Relaxed point defects in In3GaTe4 (I-42m)

Each is one defect in a periodic cell, named by the atoms that it adds and removes. Nearby atoms may have rearranged, and its site needn't be the most stable one. Unless it was free, the lattice is the bulk crystal's, which may come from another functional.

One interstitial Te atom (Ga6In18Te25, charge +1, atomic moments summing to 0.6 μB), relaxed in r2SCAN+rVV10:
49
Lattice="8.4364 -8.4364 0 8.4364 8.4364 0 4.2182 4.2182 10.4486" pbc="T T T"
In 8.519 -8.189 0.046
Ga 4.236 -4.196 0.035
Ga 12.622 -4.224 0.007
In 8.304 -0.456 0.048
Te 8.524 -3.77 0.207
In 4.176 0.137 0.625
Te 5.663 2.714 1.604
Te 11.207 5.791 1.611
Te 11.171 -2.738 1.686
Te 14.131 2.762 1.688
Te 15.456 -1.407 1.795
Te 9.801 1.33 1.814
In 12.649 0.07 1.864
In 8.476 4.204 1.913
Te 1.644 1.477 2.039
Te 6.476 -1.223 2.055
In 8.515 -4.433 3.05
Ga 8.236 0.072 3.52
In 4.309 4.247 3.506
In 12.758 4.418 3.5
Ga 8.537 8.365 3.523
In 12.65 -0.012 4.833
In 8.523 4.253 4.953
Te 9.793 -1.42 5.101
Te 15.451 1.428 5.091
Te 10.112 6.991 5.143
Te 6.841 1.586 5.174
Te 2.791 2.699 5.315
Te 11.257 2.806 5.271
Te 5.742 5.713 5.418
Te 14.182 5.873 5.453
In 16.943 4.3 6.141
In 12.621 8.51 6.34
In 8.431 0.163 6.989
Ga 4.205 4.186 6.991
Ga 12.688 4.329 6.968
In 8.578 8.498 6.969
In 12.678 -0.044 7.792
In 8.541 4.236 7.979
Te 14.24 2.829 8.445
Te 11.188 -2.681 8.549
Te 5.679 2.806 8.675
Te 11.208 5.648 8.7
Te 6.986 6.984 8.684
Te 15.424 6.998 8.818
Te 9.946 1.557 8.88
Te 18.375 1.563 8.948
In 16.835 4.257 9.289
In 12.656 8.455 9.377

In in place of one Ga atom (Ga5In19Te24, charge +2), relaxed in r2SCAN+rVV10:
48
Lattice="8.4364 -8.4364 0 8.4364 8.4364 0 4.2182 4.2182 10.4486" pbc="T T T"
In 8.418 -4.179 0.498
In 4.204 -0.016 0.474
In 12.64 -0.007 0.459
In 8.441 4.229 0.484
Te 11.174 -2.728 1.424
Te 11.166 5.701 1.437
Te 15.32 -1.539 1.522
Te 5.703 2.715 1.477
Te 14.126 2.716 1.487
Te 1.582 1.546 1.629
Te 6.94 -1.488 1.657
Te 9.956 1.491 1.762
In 12.69 -4.158 3.316
Ga 8.44 -0.036 3.324
In 12.683 4.275 3.335
In 8.434 8.402 3.33
In 8.41 -4.216 3.942
In 8.41 4.207 3.941
In 4.244 0.038 3.994
In 12.637 0.069 4.014
Te 6.966 1.492 4.93
Te 9.918 -1.51 4.967
Te 11.162 -5.704 5.1
Te 15.343 1.573 5.052
Te 11.148 2.74 5.135
Te 10.001 6.866 5.08
Te 5.735 5.708 5.228
Te 14.171 5.708 5.243
In 8.469 0.034 6.814
Ga 4.217 4.175 6.788
Ga 12.651 4.185 6.817
In 8.463 8.458 6.816
In 12.599 8.406 7.427
In 12.628 -0.011 7.45
In 8.435 4.237 7.478
In 16.85 4.23 7.465
Te 11.155 -2.74 8.381
Te 5.696 2.696 8.432
Te 11.176 5.699 8.435
Te 14.125 2.713 8.466
Te 15.365 -1.497 8.601
Te 15.37 6.939 8.603
Te 9.946 1.49 8.716
Te 9.945 9.919 8.694
In 12.687 -4.169 10.255
Ga 8.427 -0.042 10.278
In 12.691 4.262 10.316
Ga 8.432 8.396 10.274

In in place of one Te atom (Ga6In19Te23, charge +1), relaxed in r2SCAN+rVV10:
48
Lattice="8.4364 -8.4364 0 8.4364 8.4364 0 4.2182 4.2182 10.4486" pbc="T T T"
In 12.908 0.121 0.531
In 8.399 4.402 0.675
In 8.582 -4.179 0.775
Te 11.266 -2.489 1.375
Te 11.17 5.781 1.371
Te 14.151 2.863 1.485
Te 7.04 -1.535 1.606
Te 15.645 -1.139 1.587
Te 4.708 2.36 1.61
Te 10.022 1.469 1.717
In 1.793 1.736 1.969
Ga 8.501 -0.015 3.287
In 12.663 4.393 3.313
In 12.428 -3.997 3.443
Ga 17.003 0.16 3.453
In 8.298 4.286 3.774
In 8.337 -4.225 3.955
In 12.732 0.113 4.02
In 4.173 0.026 4.316
Te 9.868 -1.587 4.921
Te 6.998 1.501 4.88
Te 15.424 1.593 5.035
Te 11.095 2.783 5.009
Te 9.813 6.821 4.988
Te 10.931 -5.59 5.249
Te 5.733 5.648 5.238
Te 14.212 5.628 5.31
In 8.388 -0.064 6.768
Ga 12.607 4.074 6.787
In 8.479 8.439 6.835
Ga 12.594 -4.257 6.852
In 12.571 -0.173 7.143
In 8.324 3.996 7.199
In 12.613 8.292 7.381
In 16.936 4.122 7.851
Te 5.606 2.567 8.338
Te 13.994 2.509 8.415
Te 11.165 5.641 8.394
Te 11.289 -2.66 8.476
Te 15.202 -1.44 8.51
Te 10.002 1.36 8.608
Te 15.277 6.949 8.622
Te 10.042 9.699 8.817
Ga 8.392 -0.019 10.24
Ga 16.661 -0.044 10.236
In 12.802 4.27 10.238
In 4.813 4.558 10.239
In 8.748 3.826 10.352

In in place of one Te atom (Ga6In19Te23, charge -1), loosely relaxed in r2SCAN+rVV10:
48
Lattice="8.4364 -8.4364 0 8.4364 8.4364 0 4.2182 4.2182 10.4486" pbc="T T T"
In 12.868 -0.024 0.29
In 4.319 0.108 0.438
In 8.44 4.417 0.485
In 8.668 -4.29 1.071
Te 11.302 -2.584 1.389
Te 11.255 5.792 1.381
Te 14.064 2.708 1.467
Te 5.76 2.78 1.451
Te 6.978 -1.563 1.558
Te 15.3 -1.388 1.64
Te 9.996 1.418 1.732
In 1.96 1.601 1.851
Ga 16.941 0.2 3.235
In 12.752 -4.082 3.296
Ga 8.426 -0.072 3.266
In 12.601 4.258 3.305
In 8.338 4.3 3.687
In 4.035 0.046 4.112
In 12.692 0.017 4.059
In 8.326 -4.263 4.157
Te 6.967 1.497 4.838
Te 9.782 6.819 4.931
Te 11.118 -5.631 5.003
Te 9.817 -1.544 4.958
Te 15.32 1.529 5
Te 11.028 2.786 5.095
Te 14.143 5.649 5.207
Te 5.815 5.617 5.311
In 16.817 -0.049 6.769
In 8.415 0.081 6.769
Ga 4.193 4.132 6.806
Ga 12.604 4.141 6.771
In 12.516 -0.103 7.243
In 12.599 8.438 7.222
In 8.35 4.18 7.575
In 16.813 4.271 7.63
Te 11.191 -2.746 8.349
Te 5.539 2.571 8.422
Te 14.026 2.605 8.391
Te 11.22 5.736 8.38
Te 15.292 6.995 8.561
Te 9.983 9.822 8.608
Te 15.271 -1.448 8.663
Te 10.019 1.389 8.686
Ga 8.415 -0.045 10.238
In 12.741 4.261 10.241
Ga 8.451 8.413 10.251
In 12.894 -3.957 10.386

In in place of one Te atom (Ga6In19Te23, charge -3), loosely relaxed in r2SCAN+rVV10:
48
Lattice="8.4364 -8.4364 0 8.4364 8.4364 0 4.2182 4.2182 10.4486" pbc="T T T"
In 0.334 0.208 0.027
In 12.777 -0.114 0.191
In 8.666 -4.513 0.505
In 4.111 0.097 0.547
In 8.408 4.381 0.674
Te 11.208 -2.617 1.388
Te 14.075 2.632 1.44
Te 11.292 5.738 1.41
Te 5.707 2.784 1.462
Te 6.765 -1.369 1.57
Te 15.296 -1.379 1.676
Te 10.047 1.398 1.732
In 1.939 1.725 1.936
Ga 8.612 8.58 3.23
In 12.727 -4.047 3.287
Ga 8.388 -0.027 3.253
In 12.715 4.232 3.298
In 8.385 -4.202 3.591
In 8.406 4.232 3.872
In 12.8 0.022 4.102
In 4.079 0.037 4.183
Te 9.763 -1.594 4.905
Te 7.001 1.542 4.896
Te 15.413 1.623 4.93
Te 11.081 -5.571 4.996
Te 9.81 6.82 5.028
Te 11.095 2.757 5.063
Te 14.219 5.641 5.205
Te 5.792 5.616 5.313
In 8.448 0.04 6.776
In 16.822 0.05 6.761
Ga 4.161 4.14 6.831
Ga 12.593 4.192 6.759
In 12.485 -0.129 7.296
In 12.548 8.434 7.349
In 16.852 4.26 7.442
In 8.407 4.199 7.828
Te 11.209 -2.766 8.444
Te 5.534 2.581 8.424
Te 14.015 2.654 8.371
Te 11.18 5.728 8.424
Te 15.312 -1.437 8.619
Te 15.308 6.976 8.567
Te 9.987 1.416 8.699
Te 9.952 9.88 8.656
Ga 8.431 -0.091 10.24
Ga 16.852 -0.011 10.269
In 12.701 4.257 10.265

In in place of one Te atom (Ga6In19Te23, charge -2, atomic moments summing to 0.5 μB), relaxed in r2SCAN+rVV10:
48
Lattice="8.4364 -8.4364 0 8.4364 8.4364 0 4.2182 4.2182 10.4486" pbc="T T T"
In 12.809 -0.088 0.209
In 8.417 4.386 0.544
In 8.695 -4.472 0.646
In 4.218 0.086 0.775
Te 11.218 -2.582 1.381
Te 14.069 2.637 1.439
Te 5.73 2.811 1.438
Te 11.272 5.73 1.383
Te 6.841 -1.421 1.562
Te 15.31 -1.39 1.644
Te 10.021 1.416 1.709
In 1.957 1.679 1.945
Ga 8.397 -0.013 3.249
Ga 8.598 8.553 3.233
In 12.743 -4.021 3.277
In 12.662 4.216 3.289
In 8.34 -4.156 3.73
In 8.382 4.248 3.72
In 12.814 0.017 4.039
In 4.062 0.034 4.266
Te 9.78 -1.558 4.909
Te 6.985 1.547 4.866
Te 15.412 1.597 4.93
Te 11.084 -5.565 4.964
Te 9.791 6.768 5.001
Te 11.051 2.767 5.068
Te 14.17 5.636 5.194
Te 5.834 5.601 5.309
In 16.815 0.005 6.746
In 8.429 0.065 6.762
Ga 4.165 4.142 6.802
Ga 12.587 4.157 6.753
In 12.49 -0.144 7.197
In 12.576 8.448 7.387
In 16.84 4.24 7.494
In 8.383 4.204 8.096
Te 11.205 -2.744 8.392
Te 5.523 2.586 8.418
Te 14.001 2.618 8.376
Te 11.203 5.752 8.384
Te 15.304 6.979 8.546
Te 15.26 -1.409 8.626
Te 9.948 9.85 8.627
Te 10.027 1.37 8.69
Ga 8.433 -0.094 10.228
In 12.713 4.27 10.239
Ga 16.835 -0.002 10.261
In 4.524 4.462 10.434

Ga in place of one In atom (Ga7In17Te24, charge +2), loosely relaxed in r2SCAN+rVV10:
48
Lattice="8.4364 -8.4364 0 8.4364 8.4364 0 4.2182 4.2182 10.4486" pbc="T T T"
In 4.15 -0.023 0.402
In 12.618 -0.009 0.487
In 8.403 4.197 0.863
In 8.403 -4.24 1.013
Te 11.224 -2.698 1.356
Te 15.333 -1.377 1.429
Te 5.58 2.605 1.402
Te 14.036 2.615 1.398
Te 11.219 5.738 1.363
Te 1.507 1.321 1.516
Te 6.83 -1.416 1.564
Te 10.014 1.365 1.683
Ga 8.403 -0.065 3.248
In 12.692 4.247 3.25
Ga 8.407 8.374 3.186
In 4.237 4.23 3.257
In 8.454 4.221 4.002
In 8.467 -4.219 4.161
In 4.236 -0.033 4.241
In 12.629 -0.029 4.39
Te 7.011 1.527 4.847
Te 15.435 1.517 4.785
Te 9.846 -1.565 4.919
Te 9.825 6.889 4.871
Te 11.079 2.8 5.048
Te 11.085 -5.65 5.083
Te 5.795 5.6 5.154
Te 14.257 5.596 5.157
In 16.876 0.059 6.726
Ga 12.642 4.171 6.734
In 8.455 0.057 6.764
Ga 4.208 4.185 6.774
In 12.641 8.518 7.395
In 12.628 0.019 7.488
In 8.408 4.258 7.726
In 16.863 4.265 7.829
Te 11.243 5.773 8.302
Te 11.296 -2.717 8.449
Te 14.05 2.639 8.384
Te 15.268 -1.4 8.521
Te 5.56 2.702 8.512
Te 15.256 7.04 8.533
Te 10.01 9.824 8.64
Te 10.035 1.376 8.676
Ga 12.643 -4.206 10.211
Ga 8.403 -0.061 10.215
In 12.65 4.259 10.218
Ga 8.413 8.38 10.203

Ga in place of one Te atom (Ga7In18Te23, charge +1), loosely relaxed in r2SCAN+rVV10:
48
Lattice="8.4364 -8.4364 0 8.4364 8.4364 0 4.2182 4.2182 10.4486" pbc="T T T"
In 4.473 -0.119 0.033
In 13.011 -0.034 0.197
In 8.74 -3.69 0.501
In 8.502 4.294 0.623
Te 11.417 -2.623 1.428
Te 11.338 5.738 1.391
Te 5.61 2.551 1.502
Te 14.149 2.607 1.535
Te 7.017 -1.455 1.643
Te 15.494 -1.284 1.579
Te 10.119 1.42 1.778
Ga 8.626 -6.079 1.947
Ga 8.517 0.002 3.337
In 4.235 4.157 3.34
Ga 16.684 0.289 3.378
In 12.699 4.263 3.351
In 8.379 4.326 3.731
In 12.69 -0.087 3.963
In 4.335 -0.057 4.205
In 8.36 -4.385 4.282
Te 9.757 7.022 4.794
Te 9.831 -1.639 4.939
Te 7.062 1.545 4.94
Te 2.657 2.657 5.092
Te 11.064 2.769 5.074
Te 15.186 1.514 5.212
Te 5.749 5.565 5.244
Te 14.204 5.573 5.328
In 8.48 -0.001 6.811
Ga 12.586 4.042 6.838
Ga 4.163 4.069 6.816
In 8.41 8.364 6.841
In 12.482 -0.258 7.158
In 8.236 4.159 7.338
In 12.68 8.362 7.365
In 16.794 4.116 7.588
Te 11.117 -2.791 8.311
Te 11.21 5.693 8.403
Te 13.998 2.519 8.536
Te 5.591 2.648 8.512
Te 15.367 6.961 8.634
Te 15.283 -1.509 8.694
Te 10.115 1.347 8.706
Te 10.038 9.76 8.668
In 13.019 -3.714 10.326
Ga 8.534 -0.068 10.262
In 12.808 4.37 10.292
Ga 8.495 8.319 10.274

Ga in place of one Te atom (Ga7In18Te23, charge +3), loosely relaxed in r2SCAN+rVV10:
48
Lattice="8.4364 -8.4364 0 8.4364 8.4364 0 4.2182 4.2182 10.4486" pbc="T T T"
In 4.466 -0.247 0.01
In 8.602 -8.004 0.153
In 12.677 -0.125 0.248
In 8.45 4.241 0.623
Te 11.285 -2.724 1.417
Te 15.313 -1.506 1.449
Te 11.281 5.793 1.438
Te 5.554 2.499 1.523
Te 14.007 2.597 1.49
Ga 8.349 -5.673 1.551
Te 6.999 -1.477 1.612
Te 10.081 1.431 1.779
Ga 8.505 -0.071 3.303
In 4.277 4.197 3.331
In 12.726 4.327 3.338
Ga 16.005 -0.806 3.849
In 8.548 4.021 3.759
In 12.501 0.086 3.863
In 8.541 -4.305 3.984
In 4.309 0.001 4.37
Te 9.879 -1.707 4.902
Te 7.091 1.486 4.937
Te 9.789 6.866 4.93
Te 15.363 1.449 4.979
Te 11.149 2.77 5.082
Te 11.119 -5.634 5.192
Te 5.804 5.62 5.207
Te 14.432 5.474 5.253
In 8.535 -0.044 6.81
Ga 12.659 4.124 6.79
In 8.518 8.507 6.861
Ga 12.598 -4.221 6.956
In 12.654 -0.278 7.008
In 8.297 4.395 7.324
In 12.76 8.516 7.497
In 16.991 4.33 7.658
Te 11.297 5.767 8.339
Te 11.197 -2.602 8.464
Te 14.122 2.638 8.467
Te 15.322 -1.448 8.626
Te 15.358 7.025 8.63
Te 10.088 1.406 8.691
Te 5.637 2.858 8.665
Te 10.071 9.818 8.776
Ga 8.479 0.024 10.264
In 12.749 4.387 10.27
Ga 8.493 8.307 10.305
In 12.836 0.701 10.404

Ga in place of one Te atom (Ga7In18Te23, charge -1), loosely relaxed in r2SCAN+rVV10:
48
Lattice="8.4364 -8.4364 0 8.4364 8.4364 0 4.2182 4.2182 10.4486" pbc="T T T"
In 0.523 0.271 0.054
In 4.438 -0.162 0.185
In 12.852 -0.007 0.369
In 8.334 4.35 0.576
In 8.726 -4.302 0.774
Te 11.278 -2.616 1.412
Te 11.199 5.811 1.389
Te 5.611 2.661 1.464
Te 14.023 2.729 1.494
Te 6.962 -1.561 1.563
Te 15.355 -1.374 1.611
Te 9.969 1.411 1.765
Ga 10.184 -6.597 2.076
Ga 8.607 8.549 3.245
In 12.623 -4.212 3.315
Ga 8.389 -0.063 3.295
In 12.588 4.312 3.315
In 8.252 4.295 3.684
In 8.336 -4.316 3.921
In 12.662 0.035 4.012
In 3.923 0.091 4.093
Te 6.897 1.488 4.842
Te 9.772 -1.562 4.976
Te 15.352 1.532 4.951
Te 9.744 6.763 5
Te 11.032 2.796 5.08
Te 11.024 -5.577 5.162
Te 5.731 5.608 5.245
Te 14.166 5.655 5.225
In 16.832 0.031 6.782
In 8.366 0.079 6.774
Ga 12.613 4.142 6.767
Ga 12.606 -4.233 6.882
In 12.513 -0.133 7.164
In 12.608 8.413 7.233
In 8.324 4.289 7.466
In 16.911 4.308 7.724
Te 5.562 2.605 8.41
Te 14.03 2.588 8.377
Te 11.238 5.734 8.402
Te 11.305 -2.667 8.514
Te 15.259 -1.413 8.626
Te 15.243 7.031 8.585
Te 9.986 1.382 8.673
Te 10.014 9.801 8.677
In 12.768 4.237 10.249
Ga 8.392 -0.026 10.262
Ga 8.422 8.394 10.268

Ga in place of one Te atom (Ga7In18Te23, charge -3), loosely relaxed in r2SCAN+rVV10:
48
Lattice="8.4364 -8.4364 0 8.4364 8.4364 0 4.2182 4.2182 10.4486" pbc="T T T"
In 0.362 0.235 0.02
In 12.767 -0.099 0.24
In 8.72 -4.612 0.561
In 3.87 0.237 0.598
In 8.411 4.394 0.833
Te 11.195 -2.634 1.376
Te 14.054 2.635 1.437
Te 11.287 5.759 1.422
Te 5.667 2.732 1.452
Te 6.744 -1.347 1.557
Te 15.306 -1.33 1.668
Te 10.04 1.371 1.736
Ga 1.768 1.675 1.916
Ga 8.374 -0.062 3.241
Ga 17.067 0.202 3.185
In 12.689 -4.099 3.271
In 12.702 4.237 3.303
In 8.358 -4.207 3.608
In 4.08 0.066 4.029
In 8.412 4.222 3.997
In 12.771 0.01 4.144
Te 9.752 -1.611 4.912
Te 7.008 1.514 4.9
Te 15.415 1.618 4.916
Te 11.053 -5.614 4.978
Te 9.817 6.885 4.978
Te 11.111 2.753 5.082
Te 14.214 5.637 5.209
Te 5.755 5.58 5.287
In 8.457 0.03 6.791
In 16.856 0.088 6.754
Ga 4.134 4.102 6.822
Ga 12.603 4.188 6.772
In 12.546 8.436 7.203
In 12.515 -0.123 7.334
In 16.841 4.257 7.521
In 8.392 4.182 7.902
Te 11.214 -2.758 8.43
Te 5.502 2.552 8.435
Te 14.008 2.66 8.401
Te 11.188 5.766 8.387
Te 15.324 -1.423 8.581
Te 15.274 7.005 8.578
Te 9.994 1.406 8.711
Te 9.992 9.859 8.676
Ga 8.418 -0.07 10.246
Ga 16.856 -0.015 10.26
In 12.662 4.281 10.265

Ga in place of one Te atom (Ga7In18Te23, charge +2, atomic moments summing to 0.6 μB), relaxed in r2SCAN+rVV10:
48
Lattice="8.4364 -8.4364 0 8.4364 8.4364 0 4.2182 4.2182 10.4486" pbc="T T T"
In 8.693 -8.024 0.133
In 4.391 -0.149 0.052
In 12.677 -0.054 0.233
In 8.645 -3.761 0.272
In 8.518 4.202 0.572
Te 11.317 -2.686 1.396
Te 15.298 -1.54 1.372
Te 11.278 5.778 1.407
Te 5.551 2.547 1.474
Te 14.016 2.603 1.484
Te 6.981 -1.485 1.606
Te 10.086 1.385 1.738
Ga 8.373 -5.962 2.055
Ga 8.496 -0.06 3.293
In 4.269 4.214 3.308
In 12.707 4.315 3.321
In 8.444 3.991 3.711
Ga 7.531 7.497 3.802
In 12.551 0.118 4.044
In 8.494 -4.132 4.23
In 4.163 0.003 4.227
Te 15.476 1.425 4.837
Te 7.014 1.486 4.875
Te 9.794 6.774 4.891
Te 9.917 -1.557 4.963
Te 11.132 2.788 5.083
Te 11.136 -5.607 5.185
Te 5.853 5.579 5.181
Te 14.256 5.632 5.255
In 8.518 0.088 6.802
Ga 12.649 4.159 6.804
In 8.602 8.496 6.788
Ga 12.618 -4.232 6.954
In 12.672 -0.136 7.175
In 8.444 4.323 7.335
In 12.75 8.541 7.372
In 16.927 4.33 7.61
Te 14.08 2.603 8.415
Te 11.273 5.782 8.377
Te 11.233 -2.621 8.459
Te 15.366 -1.443 8.545
Te 5.662 2.774 8.57
Te 15.36 7.051 8.583
Te 10.095 1.449 8.694
Te 10.081 9.849 8.73
Ga 8.488 0.027 10.233
In 12.744 4.305 10.245
Ga 8.488 8.339 10.235

Ga in place of one Te atom (Ga7In18Te23, charge -2, atomic moments summing to 0.5 μB), relaxed in r2SCAN+rVV10:
48
Lattice="8.4364 -8.4364 0 8.4364 8.4364 0 4.2182 4.2182 10.4486" pbc="T T T"
In 12.849 0.003 0.282
In 8.42 4.375 0.497
In 4.11 0.174 0.813
In 8.881 -4.599 1.099
Te 11.21 -2.559 1.382
Te 14.088 2.673 1.432
Te 5.696 2.811 1.421
Te 11.23 5.729 1.365
Te 6.802 -1.417 1.546
Te 15.361 -1.367 1.587
Te 9.987 1.417 1.679
Ga 1.878 1.526 1.926
Ga 8.356 -0.02 3.217
Ga 8.644 8.551 3.186
In 12.686 -4.057 3.269
In 12.622 4.212 3.269
In 8.326 4.258 3.685
In 8.271 -4.154 4.036
In 12.737 0.004 4.019
In 4.022 0.063 4.209
Te 6.967 1.544 4.848
Te 9.77 -1.519 4.906
Te 15.393 1.517 4.881
Te 11.076 -5.604 4.975
Te 9.778 6.767 4.972
Te 11.02 2.773 5.053
Te 14.108 5.646 5.188
Te 5.792 5.589 5.274
In 16.806 -0.021 6.739
In 8.436 0.109 6.758
Ga 4.154 4.119 6.796
Ga 12.557 4.143 6.752
In 12.518 -0.147 7.174
In 12.579 8.442 7.365
In 16.836 4.241 7.551
In 8.373 4.203 8.096
Te 11.218 -2.734 8.389
Te 5.543 2.588 8.411
Te 13.995 2.622 8.365
Te 11.186 5.755 8.377
Te 15.323 6.994 8.536
Te 15.219 -1.38 8.633
Te 9.925 9.851 8.609
Te 10.041 1.383 8.69
Ga 8.438 -0.062 10.222
In 12.677 4.253 10.231
Ga 16.817 0.023 10.251
In 4.601 4.507 10.413

Te in place of one In atom (Ga6In17Te25, charge +1), relaxed in r2SCAN+rVV10:
48
Lattice="8.4364 -8.4364 0 8.4364 8.4364 0 4.2182 4.2182 10.4486" pbc="T T T"
In 8.51 -4.187 0.022
In 4.22 -0.073 0.413
In 8.422 4.204 0.962
Te 11.234 -2.65 1.447
Te 14.031 2.597 1.52
Te 11.248 5.75 1.528
Te 5.558 2.609 1.572
Te 6.855 -1.438 1.695
Te 10.008 1.411 1.833
Te 15.18 -1.458 1.949
Te 1.579 1.324 1.858
In 8.313 -4.223 3.262
In 12.632 -4.134 3.365
Ga 8.408 -0.042 3.372
In 12.7 4.215 3.393
Ga 8.391 8.374 3.489
In 12.601 0.114 3.565
In 8.401 4.184 4.061
In 4.214 -0.046 4.181
Te 9.825 -1.619 5.005
Te 7.001 1.494 5.014
Te 15.483 1.616 5.008
Te 9.806 6.866 5.117
Te 11.072 -5.654 5.17
Te 11.107 2.78 5.221
Te 5.787 5.656 5.235
Te 14.256 5.616 5.286
Ga 12.648 -4.213 6.793
In 12.725 0.015 6.767
In 8.492 0.002 6.879
In 16.926 0.15 6.922
Ga 12.683 4.185 6.87
In 16.966 4.313 6.975
In 12.664 8.453 7.349
In 8.566 4.305 7.735
Te 11.252 -2.518 8.286
Te 5.714 2.735 8.396
Te 14.078 2.616 8.509
Te 11.311 5.786 8.498
Te 15.338 -1.418 8.651
Te 15.282 7.026 8.674
Te 10.011 1.403 8.798
Te 10.091 9.859 8.858
In 16.736 4.235 10.201
Ga 8.418 -0.04 10.347
Te 20.996 4.143 10.368
In 12.707 4.209 10.361
Ga 8.445 8.381 10.352

Te in place of one In atom (Ga6In17Te25, charge -1), relaxed in r2SCAN+rVV10:
48
Lattice="8.4364 -8.4364 0 8.4364 8.4364 0 4.2182 4.2182 10.4486" pbc="T T T"
In 4.35 -0.066 0.264
Te 7.931 -4.965 0.637
In 8.355 4.426 0.558
Te 13.87 2.587 1.38
Te 11.055 -2.785 1.482
Te 5.655 2.739 1.509
Te 11.223 5.796 1.464
Te 15.387 -1.225 1.616
Te 6.842 -1.292 1.787
Te 10.045 1.477 1.766
Te 2.056 1.177 1.992
In 12.704 -4.078 3.359
Ga 8.451 0.118 3.398
In 12.722 4.374 3.367
Ga 8.603 8.358 3.36
In 8.661 -4.184 3.574
In 8.426 4.25 3.73
In 4.285 0.018 4.176
In 12.762 0.035 4.203
Te 15.561 1.528 4.895
Te 9.868 -1.423 5.019
Te 7.017 1.689 5.005
Te 11.149 2.823 5.107
Te 9.856 6.78 5.068
Te 2.827 2.72 5.162
Te 14.229 5.648 5.328
Te 5.811 5.662 5.31
In 8.418 0.105 6.847
Ga 4.254 4.137 6.846
In 16.837 -0.025 6.85
In 16.882 4.073 6.932
Ga 12.633 4.194 6.861
In 12.675 8.527 7.382
In 12.4 -0.15 7.461
In 8.39 4.189 7.578
Te 10.978 -2.872 8.226
Te 13.985 2.626 8.518
Te 11.231 5.775 8.46
Te 15.263 6.975 8.548
Te 15.254 -1.461 8.67
Te 5.569 2.794 8.66
Te 9.927 1.446 8.78
Te 9.896 9.867 8.762
Ga 16.677 8.434 10.222
Ga 16.776 -0.067 10.345
In 12.714 -3.69 10.41
In 16.645 3.9 10.374
In 12.675 4.282 10.367

Te in place of one In atom (Ga6In17Te25, charge -3), relaxed in r2SCAN+rVV10:
48
Lattice="8.4364 -8.4364 0 8.4364 8.4364 0 4.2182 4.2182 10.4486" pbc="T T T"
In 3.51 0.029 0.08
Te 8.798 -7.308 0.174
In 8.364 4.53 0.366
Te 13.977 2.623 1.513
Te 11.234 -2.735 1.621
Te 5.578 2.593 1.589
Te 11.185 5.745 1.632
Te 6.79 -1.495 1.699
Te 9.974 1.334 1.811
Te 15.266 -1.516 1.89
Te 1.964 1.243 2.496
In 8.367 -4.45 2.914
Ga 8.366 -0.13 3.339
In 12.629 4.11 3.431
In 4.241 4.154 3.52
Ga 8.431 8.213 3.484
In 12.861 -0.403 3.61
In 8.305 4.206 3.68
In 4.294 -0.375 3.993
Te 6.965 1.458 4.945
Te 9.754 -1.638 5.021
Te 15.509 1.549 4.961
Te 9.823 6.715 5.178
Te 11.071 2.756 5.313
Te 14.278 5.501 5.254
Te 5.787 5.554 5.437
Te 11.124 -5.577 5.481
In 12.658 0.142 6.741
In 8.473 0.07 6.867
In 17.039 0.181 6.883
Ga 12.627 4.244 6.897
In 16.984 4.453 7.017
In 12.811 8.657 7.033
Ga 4.25 4.194 7.181
In 8.538 4.215 7.509
Te 11.082 -2.486 8.368
Te 14.084 2.722 8.486
Te 11.245 5.814 8.512
Te 15.399 -1.298 8.592
Te 5.636 2.444 8.552
Te 15.299 7.044 8.678
Te 9.908 1.502 8.817
Te 10.047 9.922 8.924
In 12.742 -0.091 10.159
In 16.9 4.295 10.318
Ga 8.357 0.022 10.378
In 12.603 4.203 10.375
Ga 8.457 8.41 10.415

Te in place of one Ga atom (Ga5In18Te25, charge +1), relaxed in r2SCAN+rVV10:
48
Lattice="8.4364 -8.4364 0 8.4364 8.4364 0 4.2182 4.2182 10.4486" pbc="T T T"
In 4.254 -0.058 0.309
In 12.546 0.083 0.29
In 8.445 -4.139 0.574
In 8.506 4.169 0.628
Te 15.178 -1.473 1.375
Te 14.055 2.646 1.445
Te 11.233 5.761 1.425
Te 11.248 -2.648 1.456
Te 1.735 1.499 1.53
Te 5.588 2.624 1.502
Te 6.9 -1.427 1.637
Te 10.032 1.423 1.771
In 12.676 -4.168 3.349
Ga 8.441 -0.034 3.315
In 12.672 4.251 3.306
Te 8.437 8.418 3.372
In 8.367 -4.18 3.772
In 8.358 4.205 3.799
In 12.58 0.027 4.11
In 4.261 0.025 4.185
Te 9.833 -1.595 4.944
Te 7.034 1.547 4.919
Te 11.073 -5.641 5.121
Te 11.092 2.803 5.118
Te 15.345 1.654 5.188
Te 5.828 5.627 5.241
Te 14.245 5.608 5.216
Te 9.924 6.673 5.262
In 8.478 0.023 6.808
Ga 4.213 4.168 6.773
Ga 12.657 4.17 6.803
In 8.496 8.483 6.903
In 12.631 0.01 7.276
In 12.682 8.431 7.3
In 8.42 4.22 7.641
In 16.875 4.216 7.629
Te 11.247 -2.65 8.352
Te 5.615 2.634 8.426
Te 11.253 5.787 8.372
Te 14.042 2.659 8.475
Te 15.293 -1.388 8.642
Te 15.293 7.019 8.59
Te 10.03 1.409 8.701
Te 10.06 9.865 8.8
In 12.698 -4.133 10.217
Ga 8.428 -0.03 10.26
In 12.672 4.3 10.296
Ga 8.424 8.399 10.321
